Relaxed structures from a DFT study of Pt on Mo's site in free-standing monolayer 2H-MoS2

They can include metastable forms and reference structures, such as a clean host or a free molecule. Learned potentials proposed many of the starting structures, and made any amorphous part.

A slab (Mo35PtS72, charge -1, net moment 1 μB), relaxed in r2SCAN+rVV10:
108
Lattice="19.0338 0 0 -9.5169 16.4837 0 0 0 19" pbc="T T F"
S -7.767 15.477 7.756
S 6.366 1.836 7.929
S 3.177 1.88 7.918
S 4.76 4.599 7.947
S 7.938 4.583 7.948
S 6.343 7.329 7.948
S 9.518 7.322 7.948
S -4.742 10.055 7.938
S 7.915 10.067 7.947
S 11.107 10.059 7.93
S -6.3 12.77 7.879
S -3.142 12.802 7.919
S 9.475 12.809 7.922
S -4.692 15.559 7.878
S -1.562 15.561 7.936
S 9.533 1.831 7.958
S 12.706 1.829 7.999
S -1.586 4.584 8.011
S 1.579 4.618 7.969
S 11.114 4.573 7.968
S 14.286 4.563 7.999
S -3.167 7.32 7.974
S -0.003 7.328 7.979
S 3.167 7.339 7.956
S 12.697 7.314 7.959
S -1.577 10.064 7.954
S 1.583 10.072 7.96
S 4.742 10.069 7.956
S 0.01 12.813 7.953
S 3.162 12.817 7.978
S 6.297 12.804 7.97
S 1.589 15.564 7.973
S 4.742 15.561 8.011
S 0.039 1.818 8.14
S 15.882 1.816 8.075
S 7.929 15.533 8.13
Mo 3.213 0.004 9.375
Mo -7.903 13.719 9.37
Mo -4.74 13.727 9.443
Mo 4.78 2.749 9.483
Mo 7.938 2.748 9.499
Mo 11.102 2.746 9.53
Mo 3.175 5.521 9.517
Mo 6.349 5.5 9.502
Mo 9.518 5.496 9.509
Mo 12.69 5.497 9.53
Mo -4.757 8.246 9.514
Mo 4.756 8.242 9.51
Mo 7.93 8.24 9.502
Mo 11.105 8.24 9.5
Mo -1.587 8.252 9.527
Mo 1.587 8.251 9.523
Mo -6.33 10.979 9.478
Mo -3.166 10.987 9.495
Mo -0.002 10.987 9.515
Mo 3.161 10.98 9.523
Mo 6.321 10.971 9.517
Mo 9.525 10.978 9.483
Mo -1.582 13.731 9.495
Mo 1.572 13.729 9.527
Mo -3.152 16.475 9.476
Mo -0.004 16.479 9.513
Mo -1.574 2.837 9.628
Mo 1.677 2.839 9.555
Mo 14.267 2.75 9.577
Mo -3.176 5.514 9.553
Mo 0.001 5.52 9.554
Mo 7.877 13.62 9.558
Mo 4.726 13.718 9.555
Mo 6.259 16.425 9.63
Mo 3.146 16.475 9.553
Pt 18.501 0.288 9.801
S -8.047 15.643 10.807
S 3.217 1.786 11.023
S 6.352 1.821 11.041
S 11.113 10.078 11.043
S -6.353 12.849 10.988
S -3.186 12.828 11.036
S 9.577 12.822 11.018
S -4.781 15.564 10.989
S 9.503 1.83 11.069
S 12.662 1.832 11.108
S 1.622 4.64 11.118
S 4.772 4.573 11.053
S 7.93 4.578 11.057
S 11.092 4.586 11.077
S 14.262 4.6 11.107
S -1.597 4.666 11.144
S 3.182 7.341 11.075
S 6.35 7.325 11.06
S 9.517 7.33 11.058
S 12.683 7.34 11.07
S -3.181 7.358 11.089
S 0.003 7.358 11.091
S -4.76 10.09 11.054
S -1.594 10.088 11.071
S 1.577 10.075 11.079
S 4.748 10.055 11.075
S 7.943 10.07 11.053
S -0.02 12.816 11.071
S 3.138 12.796 11.093
S 6.297 12.754 11.119
S 4.664 15.53 11.146
S -1.601 15.56 11.054
S 1.548 15.557 11.089
S 15.833 1.846 11.155
S 0.046 2.024 11.232
S 7.759 15.422 11.244

A slab (Mo35PtS72, charge -1, net moment 1 μB), relaxed in r2SCAN+rVV10:
108
Lattice="19.0338 0 0 -9.5169 16.4837 0 0 0 19" pbc="T T F"
S 3.2 1.848 7.844
S -0.04 2.046 7.758
S -7.781 15.43 7.765
S 6.37 1.832 7.893
S 9.531 1.828 7.93
S -1.621 4.649 7.881
S 4.772 4.6 7.892
S 7.941 4.583 7.923
S 11.106 4.575 7.942
S 14.265 4.569 7.946
S 1.599 4.675 7.854
S -3.183 7.343 7.924
S 6.349 7.338 7.931
S 9.516 7.327 7.942
S 12.685 7.322 7.939
S -0.004 7.365 7.907
S 3.182 7.362 7.911
S -4.75 10.056 7.924
S -1.579 10.079 7.92
S 1.593 10.091 7.929
S 4.759 10.089 7.946
S 11.091 10.065 7.946
S -6.307 12.757 7.881
S -3.145 12.8 7.908
S 0.017 12.818 7.929
S -4.676 15.532 7.855
S -1.553 15.558 7.911
S 1.601 15.56 7.946
S 12.687 1.819 7.958
S 15.83 1.779 7.981
S 7.918 10.072 7.958
S 3.185 12.827 7.964
S 6.352 12.843 8.012
S 9.455 12.807 7.978
S 4.786 15.56 8.012
S 8.054 15.634 8.195
Pt 0.519 0.31 9.2
Mo 1.577 2.847 9.37
Mo 4.765 2.751 9.423
Mo 17.37 2.848 9.442
Mo 0 5.528 9.444
Mo 3.178 5.519 9.447
Mo 11.141 13.612 9.444
Mo -4.736 13.721 9.445
Mo -6.27 16.427 9.371
Mo -3.153 16.476 9.447
Mo 7.932 2.745 9.47
Mo 11.099 2.745 9.5
Mo 14.26 2.745 9.517
Mo -3.177 5.522 9.482
Mo 6.344 5.495 9.47
Mo 9.516 5.492 9.491
Mo 12.687 5.496 9.497
Mo -4.757 8.242 9.489
Mo 4.756 8.246 9.487
Mo 7.927 8.235 9.501
Mo 11.104 8.235 9.498
Mo -1.589 8.254 9.477
Mo 1.586 8.255 9.473
Mo -6.323 10.972 9.482
Mo -3.165 10.981 9.477
Mo 0 10.99 9.485
Mo 3.165 10.987 9.505
Mo 6.327 10.975 9.524
Mo 9.507 10.97 9.517
Mo -1.577 13.73 9.473
Mo 1.581 13.731 9.505
Mo 0.003 16.479 9.487
Mo 3.155 16.475 9.523
Mo 4.74 13.724 9.557
Mo 7.911 13.702 9.626
Mo 6.313 16.47 9.629
S -0.031 1.843 10.868
S 3.149 1.819 10.925
S -7.955 15.538 10.862
S 6.326 1.829 11.001
S 9.502 1.829 11.042
S -1.578 4.625 11.03
S 1.587 4.593 10.989
S 4.747 4.564 11.001
S 7.92 4.571 11.032
S -3.168 7.34 11.044
S 0.002 7.334 11.022
S 3.167 7.323 11.027
S 6.336 7.312 11.042
S -4.745 10.07 11.044
S -1.586 10.075 11.039
S 1.575 10.067 11.047
S -6.306 12.805 11.03
S -3.168 12.82 11.021
S -0.013 12.815 11.047
S -4.752 15.563 10.989
S -1.593 15.565 11.027
S 12.673 1.835 11.071
S 15.869 1.874 11.079
S 11.098 4.58 11.052
S 14.277 4.595 11.052
S 9.516 7.318 11.052
S 12.692 7.326 11.052
S 4.74 10.055 11.064
S 7.924 10.052 11.071
S 11.119 10.062 11.052
S 3.141 12.802 11.081
S 6.302 12.767 11.122
S 9.557 12.795 11.081
S 1.562 15.562 11.063
S 4.692 15.554 11.122
S 7.772 15.473 11.242

A slab (Mo35PtS72, charge -1, net moment 3 μB), relaxed in r2SCAN+rVV10:
108
Lattice="19.0338 0 0 -9.5169 16.4837 0 0 0 19" pbc="T T F"
S 3.217 1.857 7.845
S -0.025 2.015 7.77
S -7.782 15.452 7.769
S 6.379 1.836 7.886
S 9.538 1.831 7.917
S 12.698 1.819 7.94
S 4.78 4.605 7.886
S 7.948 4.588 7.911
S 11.112 4.578 7.927
S 14.273 4.565 7.93
S -1.607 4.652 7.871
S 1.606 4.665 7.852
S -3.182 7.34 7.913
S 6.355 7.343 7.917
S 9.521 7.333 7.927
S 12.687 7.324 7.925
S -0.002 7.362 7.897
S 3.181 7.358 7.9
S -4.751 10.058 7.913
S -1.583 10.075 7.908
S 1.585 10.084 7.915
S 4.75 10.08 7.929
S 7.925 10.086 7.94
S 11.09 10.077 7.93
S -6.293 12.766 7.873
S -3.142 12.8 7.897
S 0.008 12.814 7.915
S 3.161 12.814 7.942
S -4.673 15.541 7.852
S -1.554 15.559 7.899
S 1.588 15.557 7.929
S 15.86 1.766 7.97
S 6.314 12.821 7.976
S 9.46 12.849 7.969
S 4.742 15.539 7.974
S 7.96 15.586 8.138
Pt 0.5 0.285 9.226
Mo 1.612 2.841 9.375
Mo 4.779 2.759 9.421
Mo -1.609 2.85 9.427
Mo 0.004 5.53 9.438
Mo 3.181 5.522 9.44
Mo -7.857 13.664 9.428
Mo -4.726 13.722 9.438
Mo -6.249 16.458 9.375
Mo -3.143 16.477 9.44
Mo 7.943 2.75 9.459
Mo 11.109 2.746 9.484
Mo 14.276 2.74 9.497
Mo -3.174 5.515 9.469
Mo 6.353 5.503 9.459
Mo 9.524 5.498 9.477
Mo 12.694 5.495 9.483
Mo -4.758 8.242 9.476
Mo 4.757 8.245 9.473
Mo 7.934 8.247 9.484
Mo 11.106 8.244 9.483
Mo -1.588 8.252 9.466
Mo 1.586 8.253 9.463
Mo -6.328 10.977 9.469
Mo -3.164 10.982 9.466
Mo -0.005 10.986 9.473
Mo 3.156 10.98 9.489
Mo 6.319 10.969 9.504
Mo 9.511 10.993 9.497
Mo -1.576 13.73 9.463
Mo 1.57 13.726 9.489
Mo 4.714 13.711 9.533
Mo 0.002 16.48 9.473
Mo 3.143 16.471 9.504
Mo 7.843 13.701 9.589
Mo 6.267 16.421 9.588
S -0.019 1.843 10.885
S 3.175 1.833 10.933
S -7.927 15.545 10.887
S 6.343 1.833 10.994
S 9.513 1.832 11.028
S 15.9 1.844 11.042
S -1.571 4.623 11.017
S 1.596 4.597 10.984
S 4.759 4.576 10.994
S 7.93 4.578 11.02
S 11.105 4.581 11.036
S 14.284 4.584 11.037
S -3.169 7.336 11.029
S 0.003 7.335 11.013
S 3.169 7.326 11.018
S 6.344 7.321 11.028
S 9.52 7.326 11.036
S 12.692 7.327 11.037
S -4.748 10.071 11.029
S -1.588 10.072 11.029
S 1.57 10.064 11.035
S 4.735 10.051 11.048
S 11.112 10.077 11.037
S -6.3 12.811 11.016
S -3.163 12.818 11.013
S -0.016 12.811 11.035
S 9.547 12.845 11.043
S -4.737 15.567 10.984
S -1.587 15.565 11.018
S 1.555 15.558 11.048
S 12.687 1.833 11.051
S 7.931 10.069 11.051
S 3.125 12.793 11.065
S 6.271 12.755 11.104
S 4.664 15.535 11.105
S 7.723 15.448 11.231

A slab (Mo35PtS72, charge -1, net moment 1 μB), relaxed in HSE06:
108
Lattice="18.902 0 0 -9.451 16.3696 0 0 0 19" pbc="T T F"
S -0.033 2.068 7.761
S -7.752 15.326 7.791
S 3.176 1.835 7.856
S 6.324 1.818 7.903
S 9.467 1.815 7.939
S 7.887 4.55 7.933
S -1.608 4.637 7.89
S 4.74 4.57 7.903
S 1.593 4.661 7.863
S -3.16 7.298 7.935
S -0.002 7.325 7.917
S 3.161 7.318 7.922
S 6.306 7.285 7.942
S 12.6 7.268 7.95
S -4.716 9.987 7.934
S -1.568 10.014 7.931
S 1.582 10.026 7.94
S -6.267 12.667 7.889
S -3.126 12.714 7.919
S 0.016 12.733 7.94
S -4.653 15.426 7.866
S -1.546 15.452 7.922
S 12.607 1.807 7.965
S 15.736 1.755 7.996
S 11.032 4.541 7.951
S 14.171 4.536 7.955
S 9.451 7.272 7.953
S 4.725 10.017 7.957
S 7.861 9.994 7.971
S 11.018 9.987 7.958
S 3.164 12.738 7.974
S 6.305 12.741 8.018
S 9.387 12.697 7.985
S 4.758 15.448 8.022
S 1.592 15.453 7.955
S 8 15.504 8.199
Pt 0.485 0.332 9.197
Mo 4.731 2.733 9.425
Mo -1.631 2.846 9.438
Mo 1.572 2.844 9.37
Mo 0.002 5.504 9.447
Mo 3.159 5.489 9.45
Mo 11.056 13.507 9.446
Mo -4.708 13.628 9.447
Mo -6.238 16.314 9.375
Mo -3.136 16.362 9.449
Mo 7.878 2.724 9.471
Mo 11.026 2.724 9.5
Mo 14.171 2.724 9.517
Mo 9.452 5.45 9.493
Mo -3.156 5.49 9.484
Mo 6.301 5.455 9.473
Mo 12.603 5.454 9.499
Mo -4.723 8.187 9.492
Mo -1.577 8.203 9.48
Mo 1.576 8.204 9.477
Mo 4.724 8.19 9.491
Mo 7.873 8.171 9.504
Mo 11.03 8.171 9.5
Mo -6.276 10.894 9.484
Mo -3.143 10.908 9.479
Mo 0 10.918 9.488
Mo 3.144 10.912 9.509
Mo 6.281 10.893 9.528
Mo 9.443 10.881 9.519
Mo -1.567 13.638 9.475
Mo 1.571 13.637 9.507
Mo 0.003 16.366 9.487
Mo 3.138 16.362 9.522
Mo 4.71 13.626 9.558
Mo 7.86 13.579 9.62
Mo 6.278 16.337 9.635
S -7.931 15.436 10.841
S 3.123 1.808 10.916
S -0.018 1.866 10.869
S 6.28 1.816 10.994
S 9.439 1.816 11.034
S 4.715 4.532 10.995
S 7.867 4.536 11.026
S 11.024 4.544 11.045
S -1.564 4.606 11.023
S 1.58 4.576 10.983
S 14.183 4.56 11.046
S -3.146 7.294 11.038
S 0.003 7.293 11.018
S 3.146 7.278 11.024
S 6.292 7.257 11.038
S 9.453 7.261 11.047
S 12.607 7.271 11.046
S -4.711 10.001 11.039
S -1.575 10.011 11.034
S 1.564 10.002 11.043
S 11.047 9.985 11.046
S -6.266 12.715 11.026
S -3.15 12.735 11.015
S -0.013 12.731 11.041
S -4.728 15.457 10.983
S -1.584 15.46 11.019
S 12.593 1.821 11.061
S 15.775 1.854 11.067
S 4.706 9.983 11.061
S 7.868 9.974 11.066
S 3.12 12.715 11.075
S 6.26 12.672 11.119
S 9.492 12.688 11.074
S 4.661 15.442 11.113
S 1.554 15.456 11.054
S 7.712 15.352 11.239

A slab (Mo35PtS72, charge -1, net moment 3 μB), relaxed in HSE06:
108
Lattice="18.902 0 0 -9.451 16.3696 0 0 0 19" pbc="T T F"
S -0.025 2.007 7.785
S -7.721 15.341 7.781
S 3.195 1.844 7.856
S 6.335 1.823 7.894
S 9.471 1.819 7.925
S 12.608 1.807 7.949
S 11.034 4.546 7.936
S 14.173 4.534 7.939
S -1.597 4.624 7.879
S 1.595 4.638 7.861
S 4.746 4.574 7.894
S 7.893 4.556 7.919
S -3.16 7.291 7.922
S -0.002 7.313 7.905
S 3.159 7.309 7.908
S 6.311 7.292 7.925
S 9.454 7.282 7.936
S 12.598 7.273 7.934
S -4.718 9.988 7.922
S -1.572 10.006 7.917
S 1.573 10.015 7.923
S 4.717 10.01 7.937
S 7.869 10.014 7.949
S 11.014 10.005 7.939
S -6.248 12.675 7.882
S -3.12 12.711 7.905
S 0.008 12.725 7.923
S -4.637 15.431 7.861
S 1.575 15.449 7.937
S -1.542 15.45 7.908
S 15.748 1.755 7.979
S 3.138 12.724 7.95
S 6.267 12.729 7.981
S 9.394 12.757 7.976
S 4.702 15.43 7.979
S 7.891 15.472 8.138
Pt 0.497 0.281 9.231
Mo 4.747 2.74 9.421
Mo -1.598 2.836 9.427
Mo 1.603 2.828 9.377
Mo 0.003 5.495 9.438
Mo 3.159 5.487 9.44
Mo -7.801 13.568 9.428
Mo -4.692 13.625 9.439
Mo -6.201 16.342 9.377
Mo -3.119 16.362 9.44
Mo 7.888 2.731 9.459
Mo 11.031 2.727 9.485
Mo 14.175 2.722 9.496
Mo -3.153 5.479 9.469
Mo 6.309 5.465 9.459
Mo 9.457 5.459 9.477
Mo 12.605 5.457 9.483
Mo -4.725 8.185 9.477
Mo -1.577 8.197 9.466
Mo 1.575 8.197 9.463
Mo 4.724 8.188 9.473
Mo 7.878 8.188 9.485
Mo 11.029 8.186 9.483
Mo -6.283 10.899 9.469
Mo -3.142 10.906 9.466
Mo -0.005 10.91 9.474
Mo 3.133 10.904 9.489
Mo 6.275 10.892 9.504
Mo 9.445 10.914 9.496
Mo -1.565 13.635 9.463
Mo 1.558 13.631 9.489
Mo 4.679 13.615 9.531
Mo 0.001 16.366 9.474
Mo 3.119 16.356 9.504
Mo 7.787 13.601 9.584
Mo 6.216 16.306 9.583
S -0.017 1.838 10.879
S 3.154 1.82 10.924
S -7.862 15.434 10.883
S 6.299 1.82 10.985
S 9.446 1.82 11.02
S 12.597 1.82 11.042
S 15.789 1.831 11.029
S 4.726 4.544 10.985
S 7.875 4.546 11.012
S 11.027 4.549 11.029
S -1.562 4.595 11.011
S 1.586 4.57 10.977
S 14.184 4.553 11.029
S -3.148 7.287 11.022
S 0.002 7.286 11.006
S 3.148 7.277 11.01
S 6.299 7.27 11.02
S 9.454 7.274 11.029
S 12.604 7.276 11.029
S -4.715 10 11.022
S -1.577 10.003 11.021
S 1.559 9.994 11.028
S 4.702 9.981 11.04
S 7.875 9.998 11.042
S 11.035 10.006 11.029
S -6.255 12.72 11.009
S -3.141 12.729 11.006
S -0.016 12.722 11.028
S 9.481 12.754 11.033
S -4.7 15.458 10.977
S -1.576 15.457 11.011
S 1.543 15.451 11.041
S 3.103 12.704 11.057
S 6.226 12.667 11.094
S 4.629 15.426 11.096
S 7.663 15.339 11.219

A slab (Mo35PtS72, charge -2), relaxed in r2SCAN+rVV10:
108
Lattice="19.0338 0 0 -9.5169 16.4837 0 0 0 19" pbc="T T F"
S -7.798 15.491 7.756
S 6.364 1.834 7.935
S 3.179 1.883 7.931
S -4.742 10.059 7.935
S 11.11 10.055 7.934
S -6.317 12.784 7.881
S -3.147 12.806 7.92
S 9.475 12.789 7.931
S -4.714 15.562 7.881
S -1.566 15.561 7.935
S 9.536 1.828 7.958
S 12.717 1.824 8.001
S -1.576 4.585 8.014
S 1.581 4.628 7.97
S 4.756 4.601 7.956
S 7.937 4.58 7.951
S 11.118 4.57 7.969
S 14.295 4.558 8.001
S -3.163 7.322 7.972
S -0.001 7.332 7.98
S 3.166 7.344 7.957
S 6.341 7.328 7.953
S 9.519 7.319 7.951
S 12.701 7.311 7.958
S -1.576 10.067 7.951
S 1.583 10.075 7.96
S 4.739 10.069 7.957
S 7.91 10.064 7.956
S 0.01 12.815 7.951
S 3.167 12.818 7.98
S 6.299 12.8 7.969
S 1.594 15.562 7.972
S 4.758 15.556 8.014
S 15.9 1.809 8.084
S 0.063 1.815 8.167
S 7.976 15.521 8.167
Mo 3.211 0.018 9.387
Mo -4.748 13.73 9.442
Mo 11.106 13.694 9.387
Mo 4.781 2.749 9.491
Mo 7.941 2.744 9.5
Mo 11.108 2.742 9.529
Mo 3.169 5.533 9.522
Mo 6.349 5.498 9.506
Mo 9.521 5.492 9.509
Mo 12.696 5.492 9.529
Mo -4.753 8.247 9.511
Mo 4.753 8.245 9.513
Mo 7.929 8.236 9.505
Mo 11.111 8.234 9.5
Mo -1.585 8.257 9.525
Mo 1.588 8.257 9.524
Mo -6.324 10.982 9.477
Mo -3.165 10.987 9.492
Mo -0.003 10.991 9.512
Mo 3.159 10.98 9.524
Mo 6.309 10.973 9.522
Mo 9.527 10.969 9.491
Mo -1.581 13.731 9.492
Mo 1.573 13.728 9.525
Mo -3.156 16.468 9.477
Mo -0.002 16.476 9.511
Mo 14.278 2.745 9.578
Mo -1.567 2.848 9.638
Mo 1.699 2.866 9.567
Mo -3.169 5.517 9.553
Mo 0.005 5.527 9.56
Mo 7.884 13.579 9.567
Mo 4.733 13.715 9.559
Mo 6.267 16.416 9.638
Mo 3.154 16.469 9.552
Pt 18.502 0.307 9.824
S -8.089 15.659 10.796
S 3.224 1.785 11.033
S 6.356 1.815 11.042
S 11.122 10.071 11.042
S -6.356 12.849 10.99
S -3.187 12.829 11.032
S 9.582 12.799 11.032
S -4.789 15.563 10.99
S 9.508 1.826 11.067
S 12.67 1.827 11.105
S 4.769 4.579 11.056
S 7.932 4.574 11.058
S 11.098 4.581 11.075
S 14.269 4.597 11.105
S 1.624 4.659 11.134
S 3.18 7.35 11.079
S 6.348 7.324 11.062
S 9.521 7.327 11.058
S 12.69 7.336 11.067
S -3.179 7.362 11.087
S 0.003 7.367 11.093
S -4.757 10.091 11.052
S -1.594 10.092 11.068
S 1.574 10.08 11.079
S 4.742 10.055 11.079
S 7.936 10.064 11.056
S 6.294 12.747 11.133
S -0.02 12.818 11.068
S 3.138 12.797 11.092
S -1.601 15.557 11.052
S 1.552 15.555 11.086
S 15.843 1.842 11.159
S 0.06 2.046 11.244
S -1.594 4.675 11.15
S 7.775 15.408 11.244
S 4.671 15.526 11.15

A slab (Mo35PtS72, charge -2, net moment 2 μB), relaxed in r2SCAN+rVV10:
108
Lattice="19.0338 0 0 -9.5169 16.4837 0 0 0 19" pbc="T T F"
S -7.762 15.452 7.757
S 6.334 1.829 7.935
S 11.111 10.049 7.932
S -4.736 10.055 7.933
S -6.298 12.761 7.882
S -3.129 12.794 7.917
S 0.02 12.817 7.949
S 9.484 12.784 7.921
S -4.67 15.527 7.87
S -1.556 15.558 7.936
S 3.102 1.838 7.962
S 9.52 1.829 7.959
S 12.701 1.831 7.997
S -1.596 4.62 8.011
S 4.737 4.579 7.954
S 7.921 4.573 7.952
S 11.105 4.571 7.969
S 14.282 4.573 8
S 1.567 4.653 7.968
S -3.169 7.336 7.971
S 3.167 7.347 7.96
S 6.334 7.319 7.951
S 9.51 7.314 7.95
S 12.694 7.313 7.96
S -0.003 7.352 7.977
S -1.568 10.073 7.95
S 1.591 10.082 7.958
S 4.748 10.074 7.954
S 7.913 10.059 7.95
S 3.176 12.825 7.975
S 6.317 12.811 7.963
S 1.597 15.566 7.969
S 4.76 15.568 8.004
S 15.876 1.832 8.068
S 0.017 1.885 8.119
S 7.987 15.544 8.132
Mo -4.723 13.711 9.446
Mo 11.122 13.669 9.391
Mo -6.283 16.385 9.391
Mo 4.744 2.732 9.49
Mo 7.918 2.738 9.501
Mo 11.092 2.744 9.529
Mo 3.169 5.529 9.523
Mo 6.331 5.488 9.505
Mo 9.507 5.488 9.51
Mo 12.683 5.496 9.53
Mo 4.756 8.248 9.511
Mo 7.922 8.23 9.503
Mo 11.101 8.232 9.5
Mo -4.757 8.251 9.513
Mo -1.587 8.268 9.527
Mo 1.588 8.267 9.524
Mo -6.317 10.97 9.477
Mo -3.157 10.984 9.494
Mo 0.007 10.995 9.513
Mo 3.169 10.987 9.52
Mo 6.323 10.98 9.515
Mo 9.526 10.966 9.486
Mo 7.909 13.607 9.549
Mo -1.571 13.726 9.493
Mo 1.583 13.733 9.523
Mo 4.746 13.725 9.549
Mo -3.151 16.464 9.478
Mo 0.001 16.477 9.512
Mo 3.156 16.474 9.548
Mo 14.262 2.756 9.573
Mo -1.61 2.878 9.628
Mo 1.601 2.903 9.573
Mo -3.181 5.539 9.553
Mo -0.003 5.556 9.559
Mo 6.272 16.441 9.617
Pt 18.509 0.351 9.774
S -8.012 15.609 10.807
S 3.152 1.75 11.006
S 6.325 1.811 11.043
S 11.118 10.068 11.041
S -6.339 12.827 10.995
S -3.169 12.818 11.038
S 9.578 12.797 11.028
S -4.752 15.529 11.01
S 9.493 1.826 11.068
S 12.66 1.831 11.102
S 15.825 1.851 11.148
S 4.752 4.557 11.057
S 7.915 4.569 11.057
S 11.085 4.581 11.076
S 14.257 4.605 11.105
S -1.609 4.698 11.148
S 1.607 4.689 11.136
S 6.341 7.317 11.061
S 9.511 7.323 11.058
S 12.681 7.338 11.068
S -3.184 7.375 11.091
S 0.001 7.387 11.097
S 3.182 7.354 11.077
S -4.753 10.088 11.056
S -1.586 10.098 11.071
S 1.585 10.089 11.08
S 4.753 10.065 11.074
S 7.937 10.063 11.052
S -0.007 12.821 11.07
S 3.155 12.807 11.086
S 6.318 12.768 11.113
S 4.691 15.538 11.137
S -1.591 15.556 11.052
S 1.561 15.559 11.086
S 0.022 2.066 11.243
S 7.819 15.44 11.211

A slab (Mo35PtS72, charge -2, net moment 2 μB), relaxed in HSE06:
108
Lattice="18.902 0 0 -9.451 16.3696 0 0 0 19" pbc="T T F"
S -7.704 15.331 7.745
S 6.286 1.817 7.947
S -4.703 9.98 7.945
S 11.034 9.971 7.944
S -6.253 12.665 7.885
S -3.104 12.7 7.924
S 9.41 12.682 7.93
S -4.624 15.408 7.862
S -1.541 15.451 7.946
S 3.059 1.832 7.987
S 9.455 1.815 7.971
S 12.619 1.817 8.016
S 4.699 4.549 7.971
S 7.865 4.539 7.966
S 11.03 4.536 7.984
S 14.187 4.536 8.02
S -1.581 4.588 8.037
S 1.554 4.643 7.983
S -3.146 7.283 7.988
S -0.004 7.307 7.996
S 3.145 7.302 7.977
S 6.288 7.265 7.965
S 9.444 7.258 7.963
S 12.607 7.256 7.974
S -1.556 10.002 7.963
S 1.58 10.015 7.972
S 4.713 10.003 7.968
S 7.854 9.982 7.963
S 0.023 12.729 7.96
S 3.156 12.737 7.99
S 6.27 12.717 7.978
S 1.591 15.459 7.983
S 4.734 15.461 8.023
S 15.776 1.816 8.097
S 0.024 1.871 8.167
S 7.946 15.439 8.17
Mo -4.687 13.611 9.441
Mo 11.043 13.561 9.381
Mo -6.215 16.249 9.382
Mo 4.709 2.713 9.495
Mo 7.862 2.716 9.505
Mo 11.016 2.722 9.536
Mo 6.286 5.448 9.512
Mo 9.441 5.446 9.516
Mo 3.148 5.503 9.535
Mo 12.596 5.454 9.538
Mo -4.725 8.192 9.519
Mo -1.577 8.215 9.535
Mo 1.577 8.217 9.534
Mo 4.724 8.193 9.518
Mo 7.867 8.167 9.509
Mo 11.025 8.168 9.505
Mo -6.274 10.889 9.478
Mo -3.135 10.906 9.496
Mo 0.007 10.922 9.518
Mo 3.147 10.912 9.527
Mo 6.276 10.897 9.521
Mo 9.458 10.88 9.489
Mo -1.559 13.63 9.494
Mo 1.573 13.639 9.528
Mo -3.13 16.347 9.477
Mo 0.003 16.363 9.515
Mo 14.166 2.734 9.586
Mo 1.584 2.927 9.598
Mo -3.16 5.501 9.566
Mo -0.004 5.532 9.575
Mo 7.85 13.501 9.558
Mo 4.713 13.63 9.557
Mo 6.234 16.321 9.634
Mo 3.137 16.359 9.556
Mo -1.594 2.86 9.652
Pt 18.403 0.339 9.817
S -7.99 15.518 10.765
S 3.125 1.722 10.992
S 6.277 1.793 11.036
S 7.881 9.987 11.049
S 11.043 9.993 11.035
S -6.297 12.738 10.982
S -3.148 12.728 11.029
S 9.519 12.698 11.021
S -4.714 15.41 11.008
S -1.581 15.447 11.044
S 9.426 1.811 11.064
S 12.57 1.816 11.104
S 4.719 4.523 11.056
S 7.86 4.532 11.054
S 11.007 4.546 11.075
S 14.158 4.573 11.108
S -3.164 7.327 11.091
S -0.001 7.35 11.101
S 3.163 7.314 11.079
S 6.298 7.264 11.059
S 9.445 7.268 11.055
S 12.593 7.285 11.067
S -4.721 10.019 11.051
S -1.576 10.033 11.069
S 1.573 10.026 11.079
S 4.719 9.994 11.074
S -0.008 12.735 11.066
S 3.132 12.719 11.085
S 6.27 12.669 11.116
S 4.655 15.426 11.14
S 1.549 15.451 11.083
S 15.715 1.834 11.156
S -1.599 4.678 11.156
S 1.599 4.691 11.158
S 7.757 15.318 11.218
S 0.024 2.074 11.255
